Relaxed crystal structures

Ti3AsN2 (P63/mmc), relaxed in r2SCAN:
{"group": "P6_3/mmc", "cell": {"a": 3.123, "c": 16.567}, "sites": [["As", "2b", 0, 0, 0.25], ["Ti", "2a", 0, 0, 0], ["Ti", "4f", "1/3", "2/3", 0.137], ["N", "4f", "1/3", "2/3", 0.5731]]}

Ti3SiN2 (P63/mmc), relaxed in PBEsol:
{"group": "P6_3/mmc", "cell": {"a": 2.949, "c": 17.672}, "sites": [["Ti", "2a", 0, 0, 0], ["Ti", "4f", "1/3", "2/3", 0.1361], ["Si", "2b", 0, 0, 0.25], ["N", "4f", "1/3", "2/3", 0.5692]]}
